Computed properties of FrSnBr3 (Pm-3m)

The starting structure is a guess, made by putting other elements into another crystal's structure, with its cell estimated from like compounds, by learned potentials and a fit to DFT's volumes.

The geometry is from r2SCAN (our DFT code, 500 eV cutoff) under symmetry constraints. Values from PBEsol (our DFT code), the machine-learned potential PET-MAD-S 1.6+D3(BJ) and the hybrid HSE06 (VASP) follow a separate relaxation.

Computing times, on virtual CPUs of a shared AMD EPYC server
Method | k-points | One run
r2SCAN (our DFT code) | 4×4×4 | 17 s on 1 CPU
r2SCAN (VASP) | 4×4×4 | not given
PBEsol (our DFT code) | 4×4×4 | 12 s on 1 CPU
r2SCAN+D3(BJ) (our DFT code) | 4×4×4 | 10 s on 1 CPU
TASK (VASP) | 4×4×4 | not given
DD-r2SCANH (VASP) | 2×2×2 | not given
HSE06 (VASP) | 2×2×2 | not given
HSE06 (our DFT code) | 2×2×2 | 27 s on 1 CPU
PET-MAD-S 1.6+D3(BJ) | n/a | under 1 s on 1 CPU
One run is the wall time to compute the 5-atom cell from scratch, at fixed geometry with those k-points, plus any analysis of its bands, orbitals and charges, which differs between methods. One run of DD-r2SCANH (VASP) leaves out the run for its permittivity. Semilocal runs correct the energies, forces and stresses of HSE06 (VASP) and HSE06 (our DFT code) for a coarse k-mesh, and a single run's time leaves them out.

The formation energy's elemental references include the Br2 molecule.

Cubic, Pm-3m (No. 221), with a = 5.855 Å
Br 3c (0, 1/2, 1/2)
Sn 1b (1/2, 1/2, 1/2)
Fr 1a (0, 0, 0)

Sn has 6 Br at 2.93 Å.

Property | Method and value
Formation energy (eV/atom) | r2SCAN gives −1.445, PBEsol gives −1.322, PET-MAD-S 1.6+D3(BJ) gives −1.521, HSE06 gives −1.323
Bulk modulus (GPa) | PBEsol gives 23, PET-MAD-S 1.6+D3(BJ) gives 24
Shear modulus (GPa) | PBEsol gives 10, PET-MAD-S 1.6+D3(BJ) gives 9

At 0 K, PBEsol finds it unstable, with imaginary vibration at the zone centre (down to 43i cm⁻¹).